Relaxed structures from a DFT study of the reaction Al(CH3)3* → Al(CH3)2* + CH3* on Al-terminated θ-CuAl2(001) precovered with 4.1 CH3 per nm²

They can include metastable forms and reference structures, such as a clean host or a free molecule. Learned potentials proposed many of the starting structures, and made any amorphous part.

A slab (Al64C6Cu24H18), relaxed in rev-vdW-DF2 with the first 48 atoms held:
112
Lattice="12.0884 0 0 0 12.0884 0 0 0 25" pbc="T T F"
Al 3.979 0.957 6
Al 10.023 0.957 6
Al 0.957 2.065 6
Al 7.001 2.065 6
Al 5.088 3.979 6
Al 11.132 3.979 6
Al 2.065 5.088 6
Al 8.11 5.088 6
Al 3.979 7.001 6
Al 10.023 7.001 6
Al 0.957 8.11 6
Al 7.001 8.11 6
Al 5.088 10.023 6
Al 11.132 10.023 6
Al 2.065 11.132 6
Al 8.11 11.132 6
Cu 0 0 7.218
Cu 6.044 0 7.218
Cu 3.022 3.022 7.218
Cu 9.066 3.022 7.218
Cu 0 6.044 7.218
Cu 6.044 6.044 7.218
Cu 3.022 9.066 7.218
Cu 9.066 9.066 7.218
Al 2.065 0.957 8.435
Al 8.11 0.957 8.435
Al 5.088 2.065 8.435
Al 11.132 2.065 8.435
Al 0.957 3.979 8.435
Al 7.001 3.979 8.435
Al 3.979 5.088 8.435
Al 10.023 5.088 8.435
Al 2.065 7.001 8.435
Al 8.11 7.001 8.435
Al 5.088 8.11 8.435
Al 11.132 8.11 8.435
Al 0.957 10.023 8.435
Al 7.001 10.023 8.435
Al 3.979 11.132 8.435
Al 10.023 11.132 8.435
Cu 0 0 9.653
Cu 6.044 0 9.653
Cu 3.022 3.022 9.653
Cu 9.066 3.022 9.653
Cu 0 6.044 9.653
Cu 6.044 6.044 9.653
Cu 3.022 9.066 9.653
Cu 9.066 9.066 9.653
Al 5.147 3.938 10.748
Al 6.957 8.154 10.747
Al 3.979 0.921 10.773
Al 0.963 2.033 10.845
Al 7.041 2.013 10.831
Al 11.139 3.95 10.796
Al 2.101 5.13 10.779
Al 0.916 8.14 10.762
Al 11.103 10.054 10.825
Al 2.078 11.113 10.791
Al 9.996 0.924 10.865
Al 8.084 5.067 10.87
Al 4.022 7.04 10.908
Al 10.008 7.019 10.851
Al 5.048 10.069 10.866
Al 8.123 11.143 10.886
Cu 3.003 2.984 12.099
Cu 6.027 6.023 12.125
Cu 12.054 6.083 12.104
Cu 0.006 12.058 12.145
Cu 6.042 12.083 12.148
Cu 9.018 2.988 12.179
Cu 3.097 9.059 12.178
Cu 9.116 9.107 12.168
Al 2.301 0.709 13.006
Al 5.159 2.274 12.986
Al 3.921 5.066 13.042
Al 9.955 5.136 13.021
Al 0.906 9.792 13.004
Al 6.839 9.804 12.996
Al 11.214 2.132 13.07
Al 0.95 4.009 13.095
Al 2.053 6.948 13.069
Al 8.076 7.031 13.052
Al 7.643 1.387 13.52
Al 10.502 10.685 13.526
Al 7.116 4.24 13.582
Al 10.986 7.847 13.584
Al 4.96 7.866 13.586
Al 4.223 10.919 13.594
C 7.75 1.015 15.466
C 4.763 7.491 15.543
C 10.353 11.017 15.477
C 7.288 4.55 15.553
C 10.859 7.506 15.554
C 4.374 10.95 15.586
H 10.35 0 15.718
H 7.73 12.026 15.682
H 7.335 5.619 15.812
H 4.758 6.413 15.765
H 10.898 6.431 15.788
H 6.86 1.467 15.931
H 8.64 1.453 15.941
H 3.835 7.926 15.944
H 9.46 10.557 15.926
H 11.24 10.567 15.949
H 4.473 12.003 15.899
H 8.192 4.065 15.953
H 9.927 7.91 15.98
H 5.227 10.389 15.993
H 3.451 10.552 16.039
H 6.418 4.114 16.072
H 5.609 7.942 16.088
H 11.702 7.996 16.068
